Relaxed structures: amorphous SiO2/HfO2 with an oxide layer of 50% Pa and 50% Ti

Each slab has the added oxide between SiO2 below and HfO2 above. Learned potentials melted, quenched and relaxed it. DFT then relaxed only its middle, for up to 12 steps.

A slab (Hf24O114Pa4Si24Ti4), relaxed in r2SCAN:
170
Lattice="10.5 0 0 0 10.5 0 0 0 29" pbc="T T F"
O 3.78 10.468 5.001
O 1.109 0.936 5.08
O 9.047 0.356 5.29
O 6.567 9.819 5.26
O 8.426 7.992 5.418
Si 2.573 0.771 5.761
Si 8.095 9.594 5.792
Si 10.237 1.318 5.915
O 10.096 2.97 5.925
O 6.473 6.124 5.917
Si 5.128 10.182 5.925
O 3.135 2.263 6.099
O 8.878 5.301 6.164
Si 7.968 6.648 6.274
O 5.051 3.951 6.444
O 5.435 1.147 6.607
O 4.681 8.892 6.81
Si 4.541 2.48 6.895
Si 9.962 4.317 6.887
Si 5.628 5.337 7.067
O 0.673 5.413 7.167
O 2.347 10.496 7.196
O 8.275 9.634 7.405
O 10.433 0.871 7.47
O 2.32 7.533 7.585
O 4.578 6.407 7.675
O 7.896 7.128 7.843
Si 3.906 7.888 7.824
O 10.276 7.886 8.048
Si 0.96 6.769 8.06
Si 1.273 0.52 8.3
O 9.624 3.639 8.334
O 6.603 4.826 8.266
Si 8.754 8.41 8.357
O 4.354 2.448 8.502
O 1.91 1.797 9.087
O 4.077 8.54 9.295
O 0.871 9.972 9.469
Si 3.186 2.65 9.607
O 1.081 6.236 9.586
Si 9.209 3.404 9.851
O 2.728 4.178 9.896
Si 6.73 4.984 9.906
O 8.447 8.569 9.875
O 8.316 2.044 10.039
O 8.268 4.639 10.309
O 5.713 3.918 10.568
Si 2.11 5.513 10.612
O 6.382 6.378 10.663
O 10.497 3.165 10.803
Si 3.69 8.15 10.821
O 3.317 6.58 10.858
O 3.907 2.069 10.954
Si 1.026 9.812 11.088
O 2.473 9.116 11.33
Si 8.689 8.913 11.409
Si 7.945 1.435 11.489
O 8.071 10.37 11.528
Si 5.205 2.808 11.605
O 10.295 8.898 11.695
O 0.848 0.778 11.757
O 5.012 8.293 11.775
O 6.454 1.821 11.93
O 1.406 5.267 12.026
Si 6.274 7.243 12.044
Si 0.209 2.232 12.131
O 7.754 7.926 12.28
O 9.084 1.967 12.597
O 4.725 3.445 13.002
O 1.088 2.92 13.248
O 5.903 6.589 13.483
Ti 1.699 4.744 13.783
O 3.321 5.469 13.983
O 2.397 8.158 14.043
O 7.529 3.969 14.288
O 7.552 10.269 14.261
Si 4.687 2.933 14.528
Hf 4.138 7.202 14.512
O 4.94 9.2 14.613
O 5.816 1.744 14.704
O 3.422 1.888 14.77
O 0.858 5.947 14.888
Pa 8.118 1.848 15.012
Ti 4.552 0.312 15.326
O 10.077 2.098 15.27
O 0.944 10.198 15.252
O 1.897 3.699 15.576
O 5.045 4.048 15.64
O 8.21 7.154 15.648
Pa 1.105 8.171 15.579
Pa 6.978 5.185 15.802
Pa 7.113 8.952 15.751
Hf 1.442 1.614 15.861
O 5.569 6.999 16.121
O 3.002 7.269 16.319
O 8.574 0.125 16.408
O 5.791 0.072 16.62
O 3.161 0.254 16.62
O 7.942 3.412 16.641
Ti 1.538 5.105 16.748
O 0.402 6.656 17.157
O 0.412 4.1 17.597
O 0.562 1.318 17.731
O 3.139 5.036 17.87
O 5.693 5.198 18.008
Hf 4.225 6.901 18.023
O 7.978 8.697 17.963
O 0.185 8.966 17.952
O 8.362 5.476 18.14
O 5.503 2.05 18.241
O 5.064 8.849 18.254
Hf 9.277 10.478 18.296
Hf 4.231 0.329 18.373
Hf 9.187 3.613 18.443
Hf 9.384 7.216 18.425
O 8.451 1.783 18.471
Ti 4.386 3.638 18.453
O 3.024 2.374 18.653
O 2.714 7.615 19.041
O 2.59 10.472 19.501
Hf 1.309 1.741 19.593
Hf 6.864 1.732 19.744
Hf 6.776 5.452 19.734
Hf 1.373 8.805 19.683
Hf 6.56 8.769 19.671
O 7.817 10.391 19.812
O 7.673 3.639 19.923
O 7.815 7.165 19.938
O 10.466 3.225 20.017
O 5.266 6.959 20
O 0.035 0.115 20.069
O 5.346 0.156 20.119
O 5.016 3.812 20.108
O 10.456 7.307 20.062
O 1.16 1.83 21.766
O 6.413 1.83 21.772
O 1.163 5.326 21.765
O 6.413 5.332 21.773
O 1.162 8.827 21.766
O 6.416 8.827 21.771
O 3.888 1.833 21.968
O 9.133 1.831 21.96
O 3.886 5.334 21.967
O 9.136 5.334 21.959
O 3.885 8.835 21.968
O 9.137 8.831 21.96
Hf 10.251 0.083 22.248
Hf 10.25 3.582 22.246
Hf 10.252 7.082 22.247
Hf 5.002 0.083 22.259
Hf 5.002 3.585 22.257
Hf 5 7.085 22.259
Hf 2.414 1.832 23.352
Hf 7.667 1.83 23.354
Hf 2.414 5.33 23.353
Hf 7.669 5.332 23.354
Hf 2.412 8.831 23.354
Hf 7.67 8.829 23.354
O 1.121 0.082 23.721
O 6.375 0.081 23.729
O 1.121 3.582 23.721
O 6.374 3.584 23.729
O 1.12 7.082 23.721
O 6.374 7.087 23.728
O 3.561 0.083 23.783
O 8.817 0.081 23.776
O 3.562 3.582 23.78
O 8.815 3.582 23.773
O 3.56 7.082 23.782
O 8.817 7.08 23.777

A slab (Hf24O114Pa4Si24Ti4), relaxed in r2SCAN:
170
Lattice="10.5 0 0 0 10.5 0 0 0 29" pbc="T T F"
O 2.121 7.28 5.044
O 0.8 4.905 5.061
O 3.674 9.359 5.35
O 0.813 2.128 5.406
O 10.127 7.461 5.416
O 4.831 1.484 5.454
O 3.021 3.514 5.521
Si 0.868 6.426 5.628
O 6.137 9.443 5.685
Si 1.425 3.586 5.809
O 0.05 10.174 5.819
Si 4.831 10.38 5.928
Si 3.241 7.932 6.016
Si 4.372 2.923 6.21
O 5.405 4.219 6.194
O 4.287 6.705 6.201
O 6.742 6.724 6.437
Si 9.913 8.779 6.369
Si 0.687 0.964 6.556
O 8.355 8.876 6.599
Si 6.857 8.357 6.681
Si 5.452 5.758 6.808
O 7.193 1.605 7.131
O 1.055 6.288 7.247
O 2.126 0.716 7.298
O 1.073 3.748 7.384
O 2.691 8.242 7.534
O 4.603 10.493 7.521
O 10.264 1.556 7.779
O 4.023 2.496 7.753
O 0.096 8.623 7.831
Si 1.317 7.613 8.137
Si 3.498 0.993 8.151
O 6.269 8.581 8.167
O 5.309 5.519 8.414
Si 6.668 1.627 8.549
Si 0.381 2.865 8.539
O 6.192 2.948 9.326
O 9.608 3.502 9.34
Si 6.02 4.563 9.505
O 6.513 0.386 9.55
O 1.557 2.708 9.623
O 7.512 5.123 9.638
Si 6.57 9.245 9.644
O 3.344 0.828 9.731
O 1.487 7.234 9.668
Si 8.888 4.588 10.299
O 9.784 5.914 10.3
O 7.966 9.007 10.481
Si 2.398 1.799 10.646
O 5.398 8.651 10.579
Si 0.43 6.878 10.826
O 5.166 4.709 10.868
O 10.33 8.261 11.343
O 1.341 0.94 11.473
O 3.384 2.761 11.499
O 8.511 4.053 11.796
Si 8.97 9.004 11.777
O 3.383 7.572 11.889
Si 4.299 3.979 12.007
O 1.199 6.097 11.995
Si 4.696 8.506 12.016
O 4.26 9.989 12.49
O 9.475 10.369 12.463
Si 2.592 6.435 12.714
O 3.422 5.075 12.777
O 8.309 8.102 12.999
Ti 0.643 0.58 13.126
O 5.652 7.817 13.147
O 5.279 3.468 13.204
Pa 7.494 3.715 13.676
O 2.432 0.954 13.815
O 7.595 1.615 13.773
Si 3.777 0.11 13.906
O 10.45 1.928 14.053
O 2.238 6.949 14.2
Ti 7.099 7.603 14.217
O 4.936 1.116 14.431
O 0.723 9.506 14.429
O 7.206 5.738 14.488
O 2.148 3.594 14.871
O 3.587 9.377 14.95
O 8.999 3.945 15.125
O 6.992 9.434 15.147
Ti 6.7 1.129 15.239
Hf 4.077 3.072 15.155
Ti 2.203 8.302 15.344
O 6.373 2.869 15.591
O 8.59 7.536 15.795
Pa 0.5 3.023 15.851
O 4.496 4.838 15.877
Pa 9.706 9.54 15.925
O 5.653 7.625 16.3
O 0.291 5.225 16.39
O 8.216 0.762 16.484
O 0.658 8.124 16.512
O 0.456 0.787 16.566
O 3.42 1.922 16.603
Si 6.171 9.127 16.553
Pa 8.536 5.582 16.747
O 5.428 0.045 16.827
O 2.942 7.375 16.818
Hf 4.605 6.111 17.314
O 8.9 3.818 17.726
Hf 1.282 6.441 17.687
O 7.093 9.129 17.919
O 6.469 5.325 17.959
O 0.954 2.964 18.058
O 2.861 5.25 18.135
O 9.766 9.626 18.146
O 2.733 10.087 18.068
Hf 4.283 1.111 18.206
O 9.738 6.589 18.29
Hf 8.097 0.622 18.548
Hf 1.066 0.822 18.541
O 4.6 3.077 18.527
O 6.684 1.872 18.998
O 4.625 7.572 19.102
O 9.69 1.6 19.314
O 2.663 1.748 19.424
Hf 6.287 3.861 19.448
O 1.321 7.555 19.403
Hf 9.88 3.608 19.534
Hf 2.912 3.767 19.532
Hf 2.974 8.808 19.586
Hf 9.77 8.238 19.679
Hf 6.405 8.407 19.739
O 8 7.35 19.973
O 4.677 10.043 19.999
O 8.148 4.463 20.126
O 1.046 4.639 20.076
O 8.036 9.904 20.143
O 1.101 9.995 20.129
O 4.626 4.81 20.178
O 2.863 3.524 21.735
O 6.36 3.526 21.737
O 9.862 3.521 21.739
O 9.861 8.77 21.75
O 2.862 8.772 21.751
O 6.361 8.774 21.751
O 2.863 0.798 21.938
O 6.365 0.799 21.941
O 9.863 0.793 21.943
O 9.865 6.048 21.937
O 2.862 6.05 21.936
O 6.368 6.05 21.941
Hf 1.113 4.936 22.221
Hf 4.614 4.938 22.221
Hf 8.115 4.936 22.224
Hf 1.114 10.184 22.234
Hf 4.613 10.186 22.234
Hf 8.112 10.184 22.236
Hf 2.864 2.275 23.32
Hf 6.364 2.274 23.322
Hf 9.864 2.27 23.323
Hf 2.864 7.517 23.33
Hf 6.365 7.519 23.332
Hf 9.865 7.516 23.33
O 1.116 3.565 23.692
O 4.61 3.566 23.692
O 8.109 3.563 23.694
O 1.114 8.812 23.706
O 4.612 8.812 23.706
O 8.109 8.81 23.708
O 1.114 1.126 23.753
O 4.614 1.127 23.751
O 8.114 1.125 23.756
O 1.113 6.37 23.752
O 4.613 6.371 23.75
O 8.119 6.37 23.755

A slab (Hf24O114Pa4Si24Ti4), relaxed in r2SCAN:
170
Lattice="10.5 0 0 0 10.5 0 0 0 29" pbc="T T F"
O 8.537 1.519 5.067
O 7.627 9.33 5.104
O 7.318 6.586 5.17
O 8.149 4.062 5.342
O 9.685 7.836 5.3
O 0.241 3.421 5.41
O 1.026 5.926 5.574
Si 9.214 2.897 5.727
O 5.529 4.662 5.714
Si 8.112 7.9 5.734
Si 7.677 0.293 5.798
Si 7.079 5.138 5.904
O 2.837 4.144 5.962
O 6.146 0.677 6.232
Si 1.261 4.443 6.211
Si 0.442 7.311 6.152
O 1.574 8.473 6.418
Si 4.309 4.074 6.64
O 4.557 2.524 6.952
O 8.451 0.153 7.216
O 9.367 2.627 7.324
O 7.882 7.853 7.355
O 7.405 5.312 7.496
Si 5.653 1.527 7.551
O 10.353 6.924 7.603
O 3.285 7.091 7.716
O 0.984 4.418 7.831
Si 2.449 8.462 7.802
Si 8.473 1.536 8.085
O 4.376 4.827 8.075
O 3.362 9.729 8.15
O 7.002 2.208 8.154
Si 7.291 6.694 8.344
O 5.745 7.101 8.492
Si 4.351 6.326 8.65
O 5.156 0.769 8.868
O 1.384 8.508 9.019
Si 0.51 7.181 9.096
Si 0.953 4.5 9.424
Si 3.893 10.49 9.459
O 9.027 0.992 9.557
O 1.487 6.003 9.631
O 7.698 6.275 9.828
O 9.902 4.566 10.012
O 2.873 1.03 10.15
O 1.906 3.45 10.147
O 3.927 6.674 10.202
O 9.901 7.236 10.239
O 4.31 9.343 10.481
Si 9.094 5.864 10.557
Si 9.126 0.018 10.901
O 8.032 9.274 10.921
Si 2.668 2.347 11.062
Si 3.815 7.977 11.21
O 0.146 9.912 11.176
O 4.089 2.887 11.624
O 2.291 8.274 11.753
O 8.572 5.883 12.061
O 8.812 0.914 12.229
O 1.66 2.009 12.281
O 5.028 7.792 12.269
Si 0.944 9.048 12.318
O 6.051 1.238 12.392
Pa 7.172 7.856 12.355
O 6.507 3.864 12.541
Si 5.36 2.722 12.64
O 9.951 3.451 12.943
O 10.323 7.978 12.912
Ti 7.449 0.776 13.434
Si 0.801 2.728 13.429
O 7.61 9.364 13.585
O 1.357 9.884 13.66
Pa 8.264 4.456 13.813
O 4.226 5.135 13.882
O 6.715 6.563 13.928
O 4.855 2.558 14.208
O 1.55 6.578 14.205
O 1.664 3.821 14.272
Si 0.064 7.214 14.35
O 7.704 2.339 14.43
O 9.441 6.106 14.593
O 0.499 1.772 14.752
Ti 2.707 5.428 14.906
Ti 5.354 5.787 15.094
O 6.519 0.297 15.324
O 6.919 4.527 15.451
O 0.166 8.312 15.563
Pa 1.009 10.245 15.736
O 3.896 6.685 15.757
O 2.882 0.416 16.027
Pa 5.955 2.532 15.961
Ti 0.884 3.209 16.107
O 8.983 0.363 16.245
Si 7.6 9.95 16.227
O 9.783 3.93 16.31
O 7.888 8.369 16.33
O 4.763 4.336 16.385
O 2.168 4.489 16.51
O 1.469 2.002 17.461
O 7.216 2.596 17.712
O 7.036 10.239 17.769
O 4.521 2.378 17.913
O 7.533 6.002 17.934
O 1.942 9.416 17.855
O 10.052 6.117 18.026
Hf 3.267 0.722 18.095
Hf 3.585 4.644 18.078
Hf 8.728 7.702 18.067
O 4.528 9.61 18.088
Hf 8.822 4.422 18.231
O 2.317 6.271 18.167
O 4.805 6.3 18.209
O 9.767 9.552 18.222
Hf 8.7 0.85 18.433
O 9.684 2.566 18.427
Hf 3.436 7.894 18.519
O 2.015 4.107 19.379
O 7.26 8.007 19.45
Hf 6.007 2.597 19.547
Hf 6.248 6.106 19.549
Hf 6.007 9.717 19.538
Hf 0.826 2.513 19.586
Hf 0.873 6.098 19.585
Hf 0.762 9.52 19.611
O 2.016 0.813 19.681
O 7.287 4.258 19.697
O 7.27 0.948 19.876
O 4.745 4.324 19.895
O 4.71 0.873 19.983
O 10.028 4.453 20.009
O 10.011 7.762 20.003
O 2.054 7.926 19.98
O 10.01 0.75 20.081
O 4.785 7.956 20.072
O 0.656 2.598 21.698
O 5.903 2.603 21.677
O 0.654 6.102 21.7
O 5.901 6.107 21.679
O 0.655 9.605 21.699
O 5.901 9.613 21.675
O 3.374 2.605 21.881
O 8.628 2.599 21.885
O 3.372 6.106 21.877
O 8.629 6.103 21.887
O 3.372 9.606 21.879
O 8.628 9.602 21.883
Hf 4.491 0.856 22.16
Hf 9.746 0.851 22.18
Hf 4.49 4.356 22.16
Hf 9.743 4.351 22.182
Hf 4.489 7.857 22.158
Hf 9.744 7.854 22.182
Hf 1.91 2.602 23.279
Hf 7.151 2.601 23.266
Hf 1.91 6.104 23.28
Hf 7.151 6.104 23.267
Hf 1.91 9.604 23.28
Hf 7.152 9.605 23.264
O 5.859 0.86 23.636
O 5.858 4.358 23.634
O 5.859 7.863 23.629
O 0.615 0.855 23.657
O 3.059 0.853 23.697
O 8.301 0.85 23.698
O 0.613 4.353 23.656
O 3.058 4.355 23.695
O 8.297 4.351 23.697
O 0.615 7.855 23.657
O 3.059 7.854 23.696
O 8.299 7.854 23.699

A slab (Hf24O114Pa4Si24Ti4), relaxed in r2SCAN:
170
Lattice="10.5 0 0 0 10.5 0 0 0 29" pbc="T T F"
O 0.289 7.352 5.101
O 8.168 8.371 5.1
O 5.524 9.154 5.231
O 7.539 0.433 5.26
O 8.546 5.795 5.309
O 2.95 8.216 5.306
O 7.878 3.098 5.635
Si 9.219 7.242 5.634
Si 7.068 9.426 5.701
O 3.415 0.221 5.962
O 9.895 1.526 6.028
O 10.325 4.081 6.006
Si 1.636 7.568 6.028
Si 4.06 9.236 5.961
Si 8.265 1.59 6.137
Si 8.732 4.411 6.128
O 1.94 2.366 6.155
Si 0.412 2.685 6.571
O 2.099 6.208 6.801
Si 2.875 1.327 7.006
O 1.203 8.597 7.217
O 9.375 7.399 7.252
O 7.112 9.356 7.333
O 4.313 8.902 7.512
O 7.849 1.303 7.715
O 4.19 2.051 7.651
O 8.316 4.594 7.672
O 6.364 6.777 7.867
Si 10.303 8.498 8.015
O 9.588 9.929 7.965
O 1.874 0.763 8.196
O 0.317 2.795 8.2
O 5.764 4.244 8.201
O 3.12 4.274 8.226
Si 2.657 5.803 8.275
Si 8.041 10.284 8.301
Si 6.94 5.31 8.365
Si 5.108 7.771 8.45
Si 4.426 3.384 8.554
O 3.954 6.67 8.731
Si 0.984 1.679 9.221
O 1.521 5.937 9.364
O 10.499 8.075 9.552
O 5.483 8.405 9.86
O 7.905 10.426 9.886
O 7.017 5.475 10.041
O 10.382 0.883 10.109
O 4.535 3.037 10.126
O 9.621 5.666 10.127
Si 0.391 6.652 10.219
O 2.046 2.26 10.292
Si 9.066 0.428 10.94
O 4.096 0.555 10.988
Si 3.519 2.042 10.955
Si 8.312 5.721 11.032
O 2.999 8.352 11.534
Hf 4.784 9.284 11.597
Ti 5.094 5.883 11.686
O 0.849 6.819 11.746
O 8.159 7.194 11.65
O 8.601 1.736 11.801
O 3.299 5.769 11.842
O 9.274 9.646 11.93
O 8.372 4.465 12.042
O 6.729 9.562 12.145
Si 2.378 7.079 12.26
O 3.451 2.642 12.447
Si 8.019 8.659 12.377
O 5.425 7.318 12.509
Si 8.384 3.028 12.759
O 5.763 4.796 12.931
O 6.945 2.679 13.516
O 4.442 9.421 13.68
O 2.275 7.182 13.882
O 9.405 3.016 14.001
O 8.025 8.288 13.97
Ti 3.063 2.741 14.173
Si 6.018 3.869 14.229
O 1.562 3.691 14.332
O 9.803 6.145 14.816
O 3.188 1.044 14.863
O 4.59 3.473 14.854
O 9.633 10.129 14.919
Si 4.404 10.49 14.873
O 5.934 0.535 14.986
Ti 10.479 4.423 15.005
Pa 8.132 0.86 15.105
O 6.921 4.476 15.421
Pa 6.082 8.014 15.433
O 4.537 6.678 15.59
Hf 9.323 7.963 15.601
Pa 2.487 7.128 15.951
O 1.27 5.429 16.179
O 7.563 6.899 16.162
O 0.778 8.441 16.203
O 4.224 9.418 16.152
O 7.63 9.466 16.248
O 7.828 2.197 16.54
O 10.104 3.594 16.573
Pa 7.551 4.228 17.45
O 9.344 8.195 17.794
O 5.911 8.258 17.836
O 5.634 3.075 17.903
O 2.587 8.285 17.922
O 9.489 0.234 18.002
O 2.414 0.285 18.029
O 2.662 3.243 17.995
Hf 0.898 4.471 18.002
O 5.806 5.48 18.019
O 2.798 5.725 17.999
O 5.963 0.285 18.118
O 9.433 5.423 18.058
Hf 0.717 9.459 18.14
Hf 7.675 9.53 18.32
Hf 4.238 9.594 18.315
Ti 4.23 4.223 18.548
O 0.531 2.807 19.224
O 7.873 2.827 19.18
Hf 2.419 1.728 19.433
Hf 9.481 1.57 19.522
Hf 5.975 1.759 19.465
Hf 9.386 6.845 19.462
Hf 5.983 6.881 19.489
Hf 2.527 6.98 19.555
O 0.688 8.087 19.581
O 7.688 8.106 19.726
O 0.815 5.565 19.845
O 4.267 8.135 19.774
O 4.18 0.415 19.922
O 4.214 2.921 19.892
O 7.669 5.616 19.947
O 0.722 0.335 19.955
O 7.715 0.37 19.97
O 4.234 5.558 20.006
O 2.468 1.493 21.615
O 5.964 1.489 21.614
O 9.467 1.487 21.614
O 2.46 6.741 21.61
O 5.967 6.738 21.612
O 9.47 6.738 21.612
O 2.466 4.214 21.805
O 5.968 4.213 21.805
O 9.467 4.21 21.801
O 2.467 9.466 21.806
O 5.967 9.463 21.804
O 9.467 9.462 21.803
Hf 0.718 0.082 22.097
Hf 4.218 0.083 22.098
Hf 7.718 0.08 22.096
Hf 0.716 5.332 22.094
Hf 4.216 5.33 22.093
Hf 7.718 5.329 22.094
Hf 2.466 2.747 23.198
Hf 5.966 2.745 23.197
Hf 9.467 2.745 23.196
Hf 2.465 7.995 23.194
Hf 5.966 7.995 23.194
Hf 9.467 7.994 23.195
O 0.717 1.455 23.569
O 4.218 1.455 23.57
O 7.716 1.454 23.566
O 0.715 3.896 23.623
O 4.216 3.897 23.623
O 7.718 3.896 23.624
O 0.716 6.703 23.568
O 4.213 6.705 23.561
O 7.718 6.704 23.564
O 0.716 9.146 23.624
O 4.217 9.145 23.623
O 7.716 9.145 23.623

A slab (Hf24O114Pa4Si24Ti4), relaxed in r2SCAN:
170
Lattice="10.5 0 0 0 10.5 0 0 0 29" pbc="T T F"
O 8.62 4.161 5.014
O 5.714 4.137 5.206
O 0.747 5.16 5.171
O 2.702 7.331 5.299
O 5.277 7.773 5.485
O 3.892 2.138 5.633
O 7.341 6.293 5.623
Si 7.195 4.681 5.684
Si 10.064 4.243 5.833
O 3.81 9.864 5.811
O 3.202 4.806 5.922
Si 2.022 5.938 5.888
Si 4.367 3.67 6.056
Si 3.845 8.242 6.053
O 0.061 2.708 6.182
Si 6.628 7.547 6.339
O 7.486 8.92 6.271
O 9.301 0.423 6.452
Si 3.911 0.792 6.591
Si 8.727 9.537 7.103
O 7.202 4.192 7.222
O 9.757 8.275 7.185
Si 9.943 1.676 7.306
O 9.688 4.899 7.285
O 1.394 6.51 7.271
O 2.667 0.768 7.602
O 5.21 1.019 7.587
O 4.679 3.568 7.646
O 3.847 7.892 7.657
O 6.277 7.185 7.906
Si 0.535 7.675 7.991
Si 8.517 4.153 8.142
O 1.433 8.998 8.235
O 8.979 2.593 8.258
O 0.371 0.977 8.438
Si 1.675 0.043 8.639
Si 5.148 2.332 8.574
O 8.257 10.079 8.553
Si 4.896 7.31 8.764
O 6.413 2.412 9.55
O 0.152 7.122 9.479
O 3.826 2.24 9.566
O 4.969 8.706 9.572
O 8.819 4.483 9.749
O 4.51 6.12 9.75
O 1.995 0.341 10.189
Si 8.265 10.145 10.158
O 9.743 9.683 10.596
O 0.438 2.685 10.722
O 7.227 9.062 10.778
O 7.935 1.068 10.881
O 3.062 4.354 10.923
Si 5.63 9.323 10.877
O 5.367 0.41 11.001
Si 3.742 2.906 11.019
Si 9.809 3.925 10.978
Si 0.671 6.801 10.965
Si 6.357 1.739 11.146
Si 3.619 5.842 11.094
O 2.299 6.794 11.105
Si 1.349 1.41 11.238
O 0.109 5.332 11.418
O 5.222 2.962 11.624
O 2.662 2.091 12.008
O 0.287 7.969 12.12
O 4.957 8.518 12.073
Si 10.212 9.547 12.141
O 8.988 3.284 12.223
O 0.67 0.397 12.319
O 4.5 5.945 12.466
O 6.665 1.615 12.867
O 9.092 9.966 13.221
Pa 8.729 1.633 13.636
Ti 4.405 8.049 13.715
O 2.089 4.646 13.784
Ti 5.085 4.995 14.023
O 9.418 6.054 14.06
O 2.677 7.826 14.124
Ti 2.386 2.839 14.306
O 4.455 3.3 14.273
O 0.62 2.223 14.359
O 6.769 4.907 14.431
Pa 0.966 6.326 14.379
Hf 5.278 1.077 14.483
O 4.933 9.562 14.56
O 3.215 1.179 14.914
O 4.878 6.674 15.001
O 7.286 0.971 15.111
O 8.818 3.249 15.058
O 0.236 8.096 15.283
Hf 8.478 5.179 15.537
O 2.221 3.247 16.102
O 10.487 4.909 16.063
Hf 0.119 2.826 16.303
O 2.256 6.168 16.315
O 5.261 1.368 16.442
O 9.253 1.405 16.719
Pa 3.728 7.618 16.793
Si 10.144 8.173 16.771
Hf 3.231 1.313 17.029
O 9.112 6.867 16.955
Hf 7.188 1.255 17.226
O 9.273 9.412 17.272
O 1.216 1.178 17.448
O 3.413 9.796 17.39
O 8.227 4.337 17.677
O 0.967 8.414 17.733
Hf 2.418 4.624 17.848
O 4.319 5.703 17.752
O 3.784 3.103 17.907
O 5.269 8.156 17.938
O 7.043 10.046 17.962
O 0.622 3.685 18.136
Hf 10.09 0.422 18.342
Hf 9.904 5.403 18.431
O 6.201 2.332 18.718
O 1.298 6.02 18.885
O 8.682 1.694 19.057
O 3.955 1.106 19.227
O 3.265 7.554 19.292
Pa 7.751 8.463 19.313
Hf 4.175 9.58 19.314
Hf 7.787 3.382 19.543
O 9.608 7.184 19.5
Ti 4.546 2.839 19.559
Hf 4.71 6.125 19.654
O 6.606 6.801 19.677
Hf 1.128 7.906 19.667
O 3.267 4.497 19.857
O 9.647 9.7 19.964
O 5.921 4.337 20.084
O 9.368 4.496 20.097
O 2.315 9.63 20.111
O 6.037 9.566 20.162
O 0.833 3.079 21.718
O 4.332 3.084 21.715
O 7.84 3.078 21.718
O 0.836 8.328 21.726
O 4.335 8.332 21.723
O 7.844 8.327 21.726
O 0.832 0.356 21.921
O 4.334 0.358 21.915
O 7.836 0.354 21.92
O 0.835 5.606 21.919
O 4.336 5.61 21.911
O 7.837 5.607 21.915
Hf 2.585 4.496 22.199
Hf 6.085 4.497 22.198
Hf 9.586 4.494 22.203
Hf 2.582 9.744 22.208
Hf 6.084 9.745 22.207
Hf 9.586 9.742 22.212
Hf 0.833 1.833 23.306
Hf 4.333 1.834 23.3
Hf 7.834 1.831 23.304
Hf 0.836 7.079 23.31
Hf 4.337 7.08 23.305
Hf 7.839 7.078 23.309
O 2.584 0.688 23.73
O 6.082 0.687 23.728
O 9.582 0.685 23.734
O 2.583 3.128 23.674
O 6.082 3.127 23.67
O 9.583 3.127 23.679
O 2.589 5.933 23.727
O 6.086 5.934 23.726
O 9.585 5.932 23.731
O 2.584 8.376 23.682
O 6.087 8.376 23.679
O 9.589 8.374 23.688
